Relaxed point defects in LaBi5O9 (Cm)

Each is one defect in a periodic cell, named by the atoms that it adds and removes. Nearby atoms may have rearranged, and its site needn't be the most stable one. Unless it was free, the lattice is the bulk crystal's, which may come from another functional.

N in place of one O atom (Bi20La4NO35, charge -1), loosely relaxed in r2SCAN+rVV10:
60
Lattice="0.9937 -7.9224 -6.7731 -0.9937 -7.9224 6.7731 -8.2428 -1.9806 -6.8242" pbc="T T T"
O -6.737 -10.026 -11.096
Bi -7.739 -11.864 -10.162
O -5.04 -7.717 -9.882
O -4.094 -9.943 -8.41
O -7.202 -7.991 -7.948
O -7.206 -11.836 -7.775
O -7.266 -3.925 -7.782
Bi -5.034 -11.744 -7.603
Bi -5.099 -8.042 -7.638
O -1.747 -8.047 -7.067
La -8.245 -5.932 -6.781
La 0.963 -7.891 -6.711
O -5.806 -5.92 -6.395
O -5.824 -14.133 -6.257
O -5.825 -9.731 -6.285
Bi -2.228 -9.921 -6.077
Bi -2.309 -5.952 -6.126
O -0.155 -9.896 -5.678
O -4.442 -3.973 -4.957
O -7.8 -13.743 -4.351
O -7.839 -9.902 -4.293
O -7.78 -5.872 -4.305
Bi -5.698 -13.781 -4.098
Bi -5.715 -9.952 -4.091
Bi -5.606 -5.817 -4.129
Bi -5.584 -2.082 -4.133
O -2.534 -9.593 -3.95
O -2.196 -13.948 -3.87
O -2.109 -5.826 -3.667
Bi -8.658 -11.91 -3.283
Bi 0.206 -5.93 -3.304
O -5.975 -8.073 -3.153
O -6.436 -11.884 -2.986
O -6.388 -4.02 -2.987
Bi -2.821 -4.04 -2.656
Bi -2.864 -15.609 -2.573
Bi -2.952 -11.827 -2.45
Bi -2.913 -7.921 -2.538
O -0.589 -4.007 -2.379
O -0.858 -11.874 -2.314
O -0.787 -7.872 -2.286
O -4.221 -5.454 -1.783
O -3.698 -13.888 -1.615
O -3.704 -9.854 -1.479
O -8.277 -7.843 -1.227
Bi -6.191 -7.937 -0.81
Bi -6.128 -11.815 -0.455
O -2.497 -3.883 -0.432
O -2.79 -7.762 -0.15
O -2.767 -11.884 -0.147
La -0.052 -11.852 0.037
La -0.093 -7.899 0.066
N -6.672 -9.771 0.298
Bi -3.289 -9.847 0.624
Bi -3.278 -5.78 0.573
O -1.201 -13.879 0.931
O -1.177 -5.865 0.94
O -1.208 -9.871 0.956
Bi -0.81 -5.92 3.392
O -1.772 -7.798 4.478

N in place of one O atom (Bi20La4NO35, charge +1), loosely relaxed in r2SCAN+rVV10:
60
Lattice="0.9937 -7.9224 -6.7731 -0.9937 -7.9224 6.7731 -8.2428 -1.9806 -6.8242" pbc="T T T"
O -6.721 -9.878 -11.037
Bi -4.666 -9.869 -10.688
Bi -7.744 -11.919 -10.08
O -5.059 -7.802 -9.898
O -4.2 -9.881 -8.467
O -7.195 -7.937 -7.902
O -7.198 -11.803 -7.756
O -7.308 -3.957 -7.838
Bi -5.105 -8.007 -7.624
Bi -5.098 -11.688 -7.485
O -1.685 -8.08 -7.152
La 0.948 -7.936 -6.706
O -5.749 -14.031 -6.366
O -5.745 -9.808 -6.302
O -5.779 -5.799 -6.35
Bi -2.26 -6.011 -6.152
Bi -2.295 -9.886 -5.948
O -0.247 -9.903 -5.509
O -3.544 -11.579 -4.542
O -7.819 -9.978 -4.385
O -7.827 -13.814 -4.334
O -7.769 -5.887 -4.302
Bi -5.711 -13.761 -4.078
Bi -5.687 -5.909 -4.096
Bi -5.688 -9.936 -4.033
O -2.211 -5.836 -3.899
O -2.173 -13.989 -3.688
Bi 0.214 -5.929 -3.37
O -6.007 -7.859 -3.07
O -6.379 -11.819 -2.981
O -6.225 -4.04 -2.992
Bi -2.78 -15.874 -2.668
Bi -2.843 -4.022 -2.676
Bi -2.898 -12.002 -2.553
N -0.814 -11.784 -2.473
Bi -2.962 -7.74 -2.457
O -0.839 -7.855 -2.355
O -0.797 -4.099 -2.27
O -3.758 -10.163 -1.873
O -4.251 -13.438 -1.829
O -3.732 -5.841 -1.643
O -8.302 -7.892 -1.148
Bi -6.178 -11.863 -0.755
Bi -6.238 -7.913 -0.761
O -2.818 -3.643 -0.36
O -2.836 -7.892 -0.241
O -2.629 -11.995 -0.114
La -0.042 -3.928 0.034
La -0.07 -11.868 0.075
La -0.126 -7.864 0.051
O -6.744 -9.831 0.263
Bi -3.279 -9.943 0.575
Bi -3.368 -5.748 0.623
O -1.201 -9.858 0.927
O -1.271 -5.803 0.885
O -1.167 -13.967 0.989
O -3.21 -9.78 2.95
Bi -0.656 -9.791 3.379
Bi -0.887 -5.844 3.428
O -1.686 -7.906 4.457

N in place of one O atom (Bi20La4NO35, atomic moments summing to 0.8 μB), loosely relaxed in r2SCAN+rVV10:
60
Lattice="0.9937 -7.9224 -6.7731 -0.9937 -7.9224 6.7731 -8.2428 -1.9806 -6.8242" pbc="T T T"
O -6.777 -10.037 -11.075
O -5.009 -7.778 -9.968
O -4.139 -9.966 -8.598
O -7.204 -7.98 -7.958
O -7.224 -11.835 -7.779
Bi -5.111 -8.022 -7.673
O -7.222 -3.892 -7.747
Bi -5.067 -11.776 -7.61
O -1.727 -8.025 -7.063
La -8.244 -5.934 -6.794
La 0.916 -7.889 -6.7
O -5.754 -5.959 -6.432
O -5.798 -14.009 -6.311
O -5.762 -9.727 -6.314
Bi -2.23 -9.92 -6.085
Bi -2.314 -5.951 -6.139
O -0.166 -9.906 -5.696
O -4.486 -3.947 -4.913
O -7.775 -13.742 -4.345
O -7.813 -9.92 -4.323
O -7.78 -5.899 -4.34
Bi -5.68 -13.783 -4.114
Bi -5.706 -9.931 -4.08
Bi -5.619 -5.846 -4.114
Bi -5.658 -2.113 -4.075
O -2.48 -9.675 -3.954
O -2.167 -13.942 -3.86
O -2.115 -5.834 -3.66
Bi -8.627 -11.898 -3.285
Bi 0.453 -9.918 -3.339
Bi 0.179 -5.918 -3.321
O -6.038 -8.067 -3.09
O -6.373 -11.876 -2.974
O -6.431 -4.061 -2.996
Bi -2.848 -15.603 -2.581
Bi -2.899 -7.946 -2.556
Bi -2.835 -4.057 -2.647
Bi -2.935 -11.835 -2.468
O -0.598 -3.982 -2.381
O -0.834 -11.895 -2.307
O -0.783 -7.894 -2.311
O -4.244 -5.491 -1.793
O -3.729 -13.895 -1.625
O -3.703 -9.861 -1.498
O -8.252 -7.869 -1.17
Bi -6.171 -7.869 -0.786
Bi -6.112 -11.846 -0.428
O -2.518 -3.906 -0.412
O -2.76 -11.883 -0.157
O -2.753 -7.769 -0.202
La -0.068 -11.846 0.047
La -0.084 -7.899 0.053
N -6.678 -9.748 0.375
Bi -3.275 -9.842 0.604
Bi -3.263 -5.804 0.574
O -1.206 -13.868 0.951
O -1.204 -9.867 0.99
O -1.163 -5.875 0.957
Bi -0.783 -5.926 3.39
O -1.751 -7.818 4.475

One Bi vacancy (Bi19La4O36, net moment 1 μB), relaxed in r2SCAN+rVV10:
59
Lattice="-0.9937 -7.9224 6.7731 0.9937 -7.9224 -6.7731 7.2491 9.903 13.5973" pbc="T T T"
O 1.418 -8.101 -4.349
Bi 0.604 -9.934 -3.465
Bi 0.536 -6.157 -3.447
O 3.275 -3.977 -1.531
O 1.018 -6.003 -1.211
O 0.876 -10.018 -1.075
O 1.209 -1.963 -0.96
Bi 3.076 -6.001 -0.802
O 2.386 -8.195 0.328
O 2.347 -5.488 1.125
O 0.578 -3.721 2.132
O 0.457 -7.559 2.355
Bi 2.661 -3.801 2.411
Bi 2.525 -7.424 2.63
O 0.492 -11.852 2.66
Bi 2.668 -0.051 2.656
Bi -0.45 -9.896 3.397
O 1.883 1.767 3.408
O 2.27 -9.765 3.453
O 2.621 -5.228 3.893
O 1.753 -2.023 3.851
Bi 5.388 -1.909 4.134
O 2.013 -7.629 4.795
O 4.774 0.168 5
Bi 2.274 -9.634 5.643
O -0.023 -5.745 5.725
Bi 2.016 -5.912 6.041
Bi 1.965 -2.062 6.115
O 5.729 2.149 6.433
O 5.582 -1.9 6.541
Bi 5.06 0.166 7.138
Bi 5.036 -3.99 7.231
O 1.449 -7.656 7.364
O 1.364 -3.72 7.395
Bi 5.053 4.055 7.432
O 7.092 0.082 7.641
O 4.998 5.937 8.687
O 4.322 2.862 8.952
O 4.048 -6.959 9.075
O 5.184 -4.067 9.436
Bi 1.6 -3.931 9.696
Bi 4.369 -5.735 10.871
Bi 4.51 2.028 10.949
O 6.492 -5.914 10.994
O 6.609 1.868 11.038
O 6.399 6.509 11.166
O 4.825 3.951 11.677
O 5.356 -2.549 12.098
O 5.364 -1.205 12.112
O 4.643 1.875 13.327
La 7.119 5.963 13.449
La 7.223 -5.89 13.493
La 7.156 1.963 13.51
La 7.19 -1.952 13.798
Bi 3.989 -0.056 14.279
O 6.127 3.99 14.452
O 6.131 -3.964 14.66
O 6.033 0.047 14.854
Bi 6.313 3.901 16.717

One O vacancy (Bi20La4O35, charge +2), loosely relaxed in r2SCAN+rVV10:
59
Lattice="0.9937 -7.9224 -6.7731 -0.9937 -7.9224 6.7731 -8.2428 -1.9806 -6.8242" pbc="T T T"
O -6.715 -9.92 -11.22
Bi -4.658 -9.902 -10.682
O -5.331 -7.945 -9.907
O -4.056 -9.887 -8.614
O -7.196 -11.866 -7.939
O -7.23 -7.936 -7.909
O -7.224 -3.896 -7.88
Bi -5.085 -11.884 -7.616
Bi -5.104 -7.94 -7.626
O -1.733 -7.934 -7.178
La 0.798 -7.929 -6.761
O -5.861 -13.891 -6.4
O -5.828 -5.846 -6.384
O -5.844 -9.907 -6.252
Bi -2.275 -9.929 -6.176
Bi -2.293 -5.971 -6.025
O -0.214 -9.925 -5.826
O -7.834 -13.894 -4.278
O -7.895 -9.864 -4.309
O -7.794 -5.973 -4.249
Bi -5.795 -9.901 -4.085
Bi -5.723 -13.874 -3.981
O -2.392 -9.925 -3.984
Bi -5.697 -5.968 -3.948
O -2.182 -14 -3.781
O -2.225 -5.757 -3.825
Bi 0.351 -5.905 -3.361
Bi 0.408 -9.917 -3.341
O -6.301 -11.872 -3.119
O -6.276 -3.953 -3.143
O -6.289 -7.962 -3.042
Bi -2.803 -15.87 -2.673
Bi -2.857 -11.738 -2.61
Bi -2.841 -8.062 -2.624
Bi -2.766 -3.946 -2.639
O -0.77 -8.034 -2.375
O -0.794 -11.735 -2.311
O -0.69 -3.978 -2.313
O -5.104 -13.839 -1.737
O -5.093 -5.97 -1.709
O -3.594 -9.889 -1.637
O -8.227 -7.991 -1.026
Bi -6.103 -12.143 -0.853
Bi -6.12 -7.649 -0.81
O -2.747 -7.778 -0.305
O -2.734 -3.994 -0.341
O -2.85 -12.002 -0.246
La -0.057 -11.896 0.039
La -0.046 -7.915 0.005
La -0.016 -3.96 0.07
Bi -3.263 -9.882 0.532
Bi -3.24 -5.919 0.754
O -1.202 -9.906 0.9
O -1.205 -13.888 0.99
O -1.154 -5.905 1.041
O -3.218 -9.918 3.183
Bi -0.681 -5.982 3.419
Bi -0.703 -9.897 3.459
O -1.723 -7.948 4.413

One O vacancy (Bi20La4O35), loosely relaxed in r2SCAN+rVV10:
59
Lattice="0.9937 -7.9224 -6.7731 -0.9937 -7.9224 6.7731 -8.2428 -1.9806 -6.8242" pbc="T T T"
O -6.902 -9.85 -11.194
Bi -4.896 -9.891 -10.44
O -5.213 -7.664 -9.813
O -2.59 -9.909 -8.378
O -7.349 -11.795 -7.967
O -7.343 -7.995 -7.945
Bi -5.275 -11.729 -7.624
Bi -5.278 -8.049 -7.592
O -7.197 -3.87 -7.645
O -1.806 -7.841 -6.941
La 0.765 -7.899 -6.741
O -5.762 -13.611 -6.579
O -5.811 -6.155 -6.584
O -5.859 -9.902 -6.296
Bi -2.36 -9.929 -6.178
Bi -2.349 -5.823 -6.246
O -0.274 -9.922 -5.873
O -7.791 -13.794 -4.467
O -7.822 -6.061 -4.483
Bi -5.727 -13.842 -4.164
O -7.844 -9.969 -4.203
Bi -5.739 -5.99 -4.199
O -2.105 -13.744 -3.789
O -2.14 -6.109 -3.845
Bi -5.818 -9.93 -3.746
O -2.109 -9.927 -3.689
Bi 0.108 -9.892 -3.416
Bi 0.152 -5.952 -3.435
O -6.183 -4.236 -3.092
O -6.172 -12.085 -2.956
O -6.169 -7.764 -2.992
Bi -2.841 -12.009 -2.668
Bi -2.858 -7.793 -2.659
Bi -2.989 -15.839 -2.513
Bi -2.977 -3.979 -2.52
O -0.701 -11.937 -2.388
O -0.749 -7.874 -2.364
O -0.84 -3.992 -2.342
O -3.982 -13.818 -1.673
O -3.924 -5.991 -1.672
O -5.75 -9.906 -1.496
O -8.168 -8.007 -0.911
Bi -6.121 -11.984 -0.789
Bi -6.103 -7.831 -0.821
O -2.636 -11.732 -0.413
O -2.667 -8.033 -0.348
O -2.757 -4.057 -0.209
La -0.049 -11.854 -0.015
La -0.111 -3.982 -0.019
La -0.08 -7.933 0.051
Bi -3.337 -6.03 0.543
Bi -3.278 -9.898 0.699
O -1.249 -13.756 0.88
O -1.224 -6.01 0.991
O -1.163 -9.894 1.055
O -3.123 -9.889 2.856
Bi -0.842 -5.91 3.326
Bi -0.883 -9.898 3.356
O -1.857 -7.946 4.465

One O vacancy (Bi20La4O35, charge -2), loosely relaxed in r2SCAN+rVV10:
59
Lattice="0.9937 -7.9224 -6.7731 -0.9937 -7.9224 6.7731 -8.2428 -1.9806 -6.8242" pbc="T T T"
O -6.793 -9.777 -11.32
Bi -4.812 -9.927 -10.534
O -5.348 -7.769 -9.792
O -2.712 -9.902 -8.408
O -7.307 -11.919 -8.024
O -7.262 -7.934 -7.804
O -7.198 -3.796 -7.804
Bi -5.2 -11.917 -7.623
Bi -5.128 -7.675 -7.584
O -1.74 -7.813 -7.089
La 0.743 -7.859 -6.768
O -5.88 -5.95 -6.453
O -5.823 -13.595 -6.393
O -5.799 -10.203 -6.312
Bi -2.345 -9.835 -6.264
O -0.272 -9.926 -5.926
Bi -2.401 -5.605 -5.824
O -7.812 -13.863 -4.354
O -7.819 -6.071 -4.395
O -7.827 -9.904 -4.328
Bi -5.702 -13.838 -4.015
Bi -5.727 -9.895 -3.958
Bi -5.68 -6.073 -4.008
O -2.188 -13.775 -3.792
O -2.107 -9.942 -3.625
O -2.14 -5.992 -3.567
Bi 0.235 -9.959 -3.392
Bi 0.332 -5.931 -3.375
O -6.231 -4.169 -3.263
O -6.293 -11.885 -3.162
O -6.453 -7.93 -3.054
Bi -2.785 -11.906 -2.765
Bi -2.769 -7.909 -2.644
Bi -2.851 -3.858 -2.606
Bi -2.889 -15.921 -2.55
O -0.66 -11.871 -2.45
O -0.628 -7.973 -2.446
O -0.756 -3.868 -2.316
O -4.83 -6.198 -1.769
O -5.046 -13.777 -1.69
O -5.208 -9.864 -1.659
Bi -6.061 -11.932 -0.867
O -8.211 -7.989 -0.945
Bi -5.996 -7.881 -0.866
O -2.621 -12.005 -0.629
O -2.545 -7.776 -0.519
O -2.816 -4.114 -0.253
La -0.037 -11.892 0.017
La -0.026 -7.965 0.006
La -0.066 -3.955 0.033
Bi -3.26 -6.046 0.652
Bi -3.398 -10.276 0.871
O -1.204 -9.962 1.036
O -1.169 -5.992 1.041
O -1.276 -13.742 1.113
O -3.162 -9.841 3.026
Bi -0.686 -9.867 3.37
Bi -0.659 -5.932 3.367
O -1.789 -7.968 4.407

One O vacancy (Bi20La4O35, charge -1, atomic moments summing to 0.6 μB), loosely relaxed in r2SCAN+rVV10:
59
Lattice="0.9937 -7.9224 -6.7731 -0.9937 -7.9224 6.7731 -8.2428 -1.9806 -6.8242" pbc="T T T"
O -6.692 -9.783 -11.43
Bi -4.707 -9.896 -10.813
O -5.245 -8.076 -9.715
O -2.874 -9.915 -8.476
O -7.277 -11.946 -7.994
O -7.206 -3.809 -7.867
O -7.259 -7.889 -7.807
Bi -5.186 -11.939 -7.538
Bi -5.141 -7.724 -7.48
O -1.739 -7.867 -7.188
La 0.693 -7.857 -6.814
O -5.813 -10.099 -6.371
O -5.879 -5.934 -6.362
O -5.842 -13.623 -6.311
Bi -2.356 -9.843 -6.325
O -0.279 -9.914 -5.924
Bi -2.425 -5.576 -5.76
O -7.798 -13.982 -4.26
O -7.812 -9.895 -4.299
O -7.815 -5.939 -4.306
Bi -5.708 -13.945 -3.976
Bi -5.709 -9.891 -3.974
Bi -5.696 -5.937 -3.965
O -2.187 -13.755 -3.798
O -2.136 -9.916 -3.619
O -2.133 -6.015 -3.522
Bi 0.211 -9.957 -3.363
Bi 0.299 -5.932 -3.335
O -6.235 -11.924 -3.228
O -6.187 -3.906 -3.16
O -6.396 -7.883 -3.11
Bi -2.783 -11.89 -2.771
Bi -2.903 -15.954 -2.612
Bi -2.777 -7.935 -2.609
Bi -2.86 -3.861 -2.633
O -0.671 -11.845 -2.429
O -0.653 -7.983 -2.362
O -0.743 -3.884 -2.336
O -5.172 -13.842 -1.711
O -5.201 -9.862 -1.681
O -4.911 -6.109 -1.712
O -8.21 -7.992 -1.001
Bi -6.065 -11.952 -0.915
Bi -6.006 -7.878 -0.888
O -2.649 -11.988 -0.614
O -2.632 -7.852 -0.428
O -2.773 -4.086 -0.301
La -0.016 -11.922 0.039
La -0.014 -7.961 0.028
La -0.055 -3.93 0.051
Bi -3.247 -6.008 0.662
Bi -3.316 -10.253 0.789
O -1.172 -9.993 1.01
O -1.147 -5.966 1.034
O -1.299 -13.76 1.123
O -3.173 -9.864 2.997
Bi -0.692 -9.868 3.405
Bi -0.647 -5.935 3.376
O -1.776 -7.968 4.335

One O vacancy (Bi20La4O35, charge +1, atomic moments summing to 0.6 μB), loosely relaxed in r2SCAN+rVV10:
59
Lattice="0.9937 -7.9224 -6.7731 -0.9937 -7.9224 6.7731 -8.2428 -1.9806 -6.8242" pbc="T T T"
O -6.761 -9.861 -11.314
Bi -4.748 -9.885 -10.804
O -5.106 -7.998 -9.744
O -2.885 -9.905 -8.425
O -7.309 -11.86 -7.906
O -7.305 -7.93 -7.909
O -7.18 -3.866 -7.74
Bi -5.242 -11.823 -7.521
Bi -5.24 -7.964 -7.497
O -1.773 -7.869 -7.043
La 0.767 -7.902 -6.784
O -5.785 -13.67 -6.384
O -5.786 -9.9 -6.44
O -5.826 -6.109 -6.386
Bi -2.378 -5.864 -6.264
Bi -2.366 -9.917 -6.211
O -0.279 -9.902 -5.867
O -7.814 -13.958 -4.353
O -7.864 -5.881 -4.371
O -7.823 -9.944 -4.261
Bi -5.743 -13.969 -4.118
Bi -5.783 -5.861 -4.129
Bi -5.78 -9.911 -3.85
O -2.172 -6.051 -3.759
O -2.129 -13.752 -3.715
O -2.157 -9.95 -3.689
Bi 0.076 -9.915 -3.393
Bi 0.118 -5.927 -3.399
O -6.134 -12.069 -3.095
O -6.154 -7.761 -3.105
O -6.096 -3.896 -3.009
Bi -2.853 -11.981 -2.655
Bi -2.872 -7.789 -2.636
Bi -3.017 -15.857 -2.54
Bi -2.985 -3.976 -2.527
O -0.721 -11.895 -2.341
O -0.758 -7.895 -2.336
O -0.819 -3.993 -2.344
O -4.138 -13.828 -1.637
O -5.596 -9.908 -1.598
O -4.063 -6.002 -1.619
O -8.173 -8.012 -0.985
Bi -6.081 -11.96 -0.904
Bi -6.081 -7.862 -0.881
O -2.703 -11.769 -0.361
O -2.676 -8.009 -0.321
O -2.734 -4.021 -0.252
La -0.052 -11.893 0.028
La -0.07 -7.928 0.035
La -0.096 -3.952 0.018
Bi -3.335 -6 0.539
Bi -3.262 -9.9 0.719
O -1.276 -13.797 0.895
O -1.214 -5.98 1
O -1.156 -9.91 1.071
O -3.157 -9.93 2.894
Bi -0.865 -5.939 3.344
Bi -0.865 -9.893 3.383
O -1.845 -7.96 4.384

One O vacancy (Bi20La4O35, charge +2), loosely relaxed in HSE06:
59
Lattice="0.9937 -7.9224 -6.7731 -0.9937 -7.9224 6.7731 -8.2428 -1.9806 -6.8242" pbc="T T T"
O -6.708 -9.93 -11.229
Bi -4.685 -9.904 -10.686
O -5.33 -7.936 -9.944
O -4.192 -9.889 -8.614
O -7.163 -11.866 -7.953
O -7.22 -7.926 -7.927
O -7.239 -3.878 -7.898
Bi -5.118 -7.954 -7.662
Bi -5.079 -11.892 -7.634
O -1.693 -7.946 -7.189
La 0.781 -7.923 -6.747
O -5.894 -13.906 -6.408
O -5.864 -5.788 -6.374
O -5.882 -9.899 -6.237
Bi -2.25 -9.94 -6.175
Bi -2.27 -5.959 -6.005
O -0.207 -9.929 -5.813
O -7.832 -13.91 -4.266
O -7.894 -9.85 -4.302
O -7.784 -5.989 -4.23
Bi -5.793 -9.908 -4.098
Bi -5.731 -13.856 -3.971
O -2.468 -9.947 -3.995
Bi -5.699 -5.994 -3.936
O -2.155 -14.052 -3.807
O -2.197 -5.692 -3.843
Bi 0.382 -5.866 -3.369
Bi 0.476 -9.923 -3.326
O -6.272 -3.969 -3.172
O -6.349 -11.858 -3.146
O -6.299 -7.991 -3.042
Bi -2.766 -15.873 -2.676
Bi -2.83 -11.724 -2.591
Bi -2.814 -8.086 -2.602
Bi -2.718 -3.936 -2.634
O -0.795 -11.699 -2.276
O -0.769 -8.083 -2.345
O -0.658 -3.965 -2.305
O -5.245 -13.85 -1.763
O -5.215 -5.957 -1.732
O -3.477 -9.895 -1.606
O -8.233 -8.011 -1.016
Bi -6.142 -12.148 -0.856
Bi -6.158 -7.644 -0.809
O -2.768 -7.772 -0.293
O -2.701 -3.985 -0.342
O -2.902 -12.001 -0.216
La -0.047 -11.891 0.041
La -0.029 -7.92 0.001
La -0.012 -3.956 0.086
Bi -3.236 -9.879 0.553
Bi -3.199 -5.919 0.761
O -1.188 -9.904 0.862
O -1.196 -13.873 0.981
O -1.127 -5.912 1.037
O -3.226 -9.914 3.211
Bi -0.655 -6.01 3.402
Bi -0.648 -9.879 3.486
O -1.7 -7.958 4.412

One O vacancy (Bi20La4O35), relaxed in HSE06:
59
Lattice="0.9937 -7.9224 -6.7731 -0.9937 -7.9224 6.7731 -8.2428 -1.9806 -6.8242" pbc="T T T"
O -6.916 -9.827 -11.194
Bi -4.941 -9.893 -10.369
O -5.106 -7.613 -9.798
O -2.584 -9.923 -8.374
O -7.371 -11.787 -7.969
O -7.362 -8.015 -7.956
Bi -5.314 -11.708 -7.63
Bi -5.315 -8.089 -7.604
O -7.194 -3.861 -7.536
O -1.852 -7.864 -6.898
O -5.769 -13.618 -6.653
La 0.736 -7.895 -6.736
O -5.797 -6.166 -6.653
Bi -2.341 -5.817 -6.259
O -5.91 -9.916 -6.242
Bi -2.361 -9.937 -6.182
O -0.289 -9.935 -5.868
O -7.776 -13.761 -4.496
O -7.806 -6.091 -4.532
Bi -5.748 -13.822 -4.194
O -7.878 -9.983 -4.188
Bi -5.762 -6 -4.219
O -2.094 -13.72 -3.851
O -2.115 -6.175 -3.879
Bi -5.871 -9.936 -3.722
O -2.082 -9.882 -3.701
Bi 0.068 -9.871 -3.433
Bi 0.097 -5.99 -3.436
O -6.118 -4.268 -3.081
O -6.139 -7.719 -2.952
O -6.119 -12.115 -2.906
Bi -2.83 -12.019 -2.666
Bi -2.85 -7.809 -2.664
Bi -2.974 -15.853 -2.496
Bi -2.969 -3.984 -2.493
O -0.704 -11.939 -2.41
O -0.744 -7.878 -2.373
O -0.85 -4.011 -2.35
O -3.716 -13.807 -1.659
O -3.758 -5.996 -1.674
O -5.929 -9.904 -1.489
Bi -6.148 -11.965 -0.765
O -8.172 -8.01 -0.812
Bi -6.134 -7.83 -0.809
O -2.633 -11.656 -0.425
O -2.648 -8.077 -0.344
O -2.756 -4.057 -0.209
La -0.051 -11.854 -0.033
La -0.102 -3.975 -0.04
La -0.089 -7.943 0.057
Bi -3.322 -6.032 0.509
Bi -3.278 -9.89 0.707
O -1.268 -13.738 0.847
O -1.224 -6.018 0.977
O -1.165 -9.899 1.091
O -3.096 -9.852 2.855
Bi -0.908 -9.902 3.324
Bi -0.898 -5.908 3.275
O -1.865 -7.914 4.484

One O vacancy (Bi20La4O35, charge -1, atomic moments summing to 0.6 μB), loosely relaxed in HSE06:
59
Lattice="0.9937 -7.9224 -6.7731 -0.9937 -7.9224 6.7731 -8.2428 -1.9806 -6.8242" pbc="T T T"
O -6.712 -9.682 -11.423
O -5.393 -8.113 -9.709
O -2.674 -9.923 -8.384
O -7.263 -11.932 -8.032
O -7.173 -3.811 -7.879
O -7.313 -7.9 -7.797
Bi -5.204 -11.889 -7.546
Bi -5.208 -7.741 -7.492
O -1.738 -7.846 -7.098
La -8.232 -13.87 -6.767
La 0.693 -7.852 -6.817
O -5.911 -10.038 -6.351
O -5.934 -5.96 -6.414
Bi -2.312 -9.835 -6.26
O -5.87 -13.342 -6.152
O -0.252 -9.917 -5.939
Bi -2.347 -5.6 -5.782
O -7.768 -14.064 -4.292
O -7.818 -9.943 -4.26
O -7.779 -5.994 -4.291
Bi -5.67 -1.972 -4.215
Bi -5.701 -13.971 -3.961
Bi -5.731 -9.977 -3.982
Bi -5.693 -5.901 -3.959
O -2.056 -13.781 -3.715
O -2.073 -9.928 -3.614
O -2.205 -6.047 -3.577
Bi 0.254 -9.954 -3.352
Bi 0.492 -6.014 -3.387
O -6.179 -3.805 -3.336
O -6.302 -12.022 -3.184
O -6.269 -7.942 -3.202
Bi -2.711 -11.92 -2.78
Bi -2.684 -7.929 -2.643
Bi -2.834 -3.804 -2.601
Bi -2.91 -15.984 -2.545
O -0.608 -11.836 -2.465
O -0.606 -8.032 -2.389
O -0.794 -3.726 -2.245
O -5.403 -5.935 -1.768
O -5.218 -13.909 -1.724
O -5.446 -9.931 -1.702
Bi -6.018 -7.928 -0.989
Bi -6.066 -12.01 -0.9
O -8.144 -7.978 -0.933
O -2.554 -12.07 -0.684
O -2.552 -7.613 -0.522
O -2.835 -4.126 -0.227
La -0.022 -7.96 0.04
La -0.062 -3.942 0.048
Bi -3.22 -6.005 0.74
Bi -3.294 -10.362 0.81
O -1.199 -9.999 0.966
O -1.251 -13.766 1.095
O -1.133 -5.942 1.125
O -3.354 -9.843 2.942
Bi -0.617 -5.895 3.346
Bi -0.638 -9.859 3.494
O -1.804 -8.106 4.396

One O vacancy (Bi20La4O35, charge -2), relaxed in HSE06:
59
Lattice="0.9937 -7.9224 -6.7731 -0.9937 -7.9224 6.7731 -8.2428 -1.9806 -6.8242" pbc="T T T"
O -6.777 -9.752 -11.297
Bi -4.828 -9.977 -10.438
O -5.36 -7.784 -9.844
O -2.594 -9.91 -8.391
O -7.331 -11.9 -8.028
O -7.246 -7.964 -7.808
O -7.159 -3.778 -7.793
O -7.212 -15.913 -7.612
Bi -5.244 -11.867 -7.595
Bi -5.137 -7.648 -7.629
O -1.752 -7.83 -7.052
La 0.741 -7.857 -6.76
O -5.881 -5.95 -6.516
O -5.836 -13.588 -6.44
Bi -2.312 -9.827 -6.264
O -5.858 -10.311 -6.234
O -0.262 -9.949 -5.958
Bi -2.362 -5.547 -5.794
O -7.823 -6.134 -4.451
O -7.801 -13.829 -4.35
O -7.847 -9.879 -4.316
Bi -5.715 -13.825 -4.017
Bi -5.695 -6.104 -3.976
Bi -5.775 -9.865 -3.893
O -2.194 -13.728 -3.818
O -2.074 -9.955 -3.639
O -2.125 -5.999 -3.565
Bi 0.231 -9.952 -3.376
Bi 0.39 -5.983 -3.398
O -6.295 -4.233 -3.282
O -6.286 -11.862 -3.153
O -6.544 -7.88 -2.989
Bi -2.748 -11.897 -2.774
Bi -2.746 -7.878 -2.662
Bi -2.825 -3.843 -2.594
Bi -2.863 -15.948 -2.534
O -0.604 -7.981 -2.483
O -0.638 -11.857 -2.448
O -0.759 -3.81 -2.301
O -5.135 -13.792 -1.764
O -4.781 -6.28 -1.84
O -5.361 -9.839 -1.642
Bi -6.065 -11.947 -0.875
Bi -6.022 -7.853 -0.839
O -2.593 -12.007 -0.641
O -2.484 -7.732 -0.562
O -2.823 -4.159 -0.3
La -0.017 -11.897 0.021
La -0.02 -7.966 0.011
La -0.045 -3.957 0.017
Bi -3.249 -6.057 0.62
Bi -3.359 -10.314 0.896
O -1.219 -9.961 1.036
O -1.179 -5.993 1.043
O -1.265 -13.744 1.124
O -3.154 -9.798 3.015
Bi -0.677 -5.897 3.314
Bi -0.699 -9.858 3.378
O -1.795 -7.986 4.455
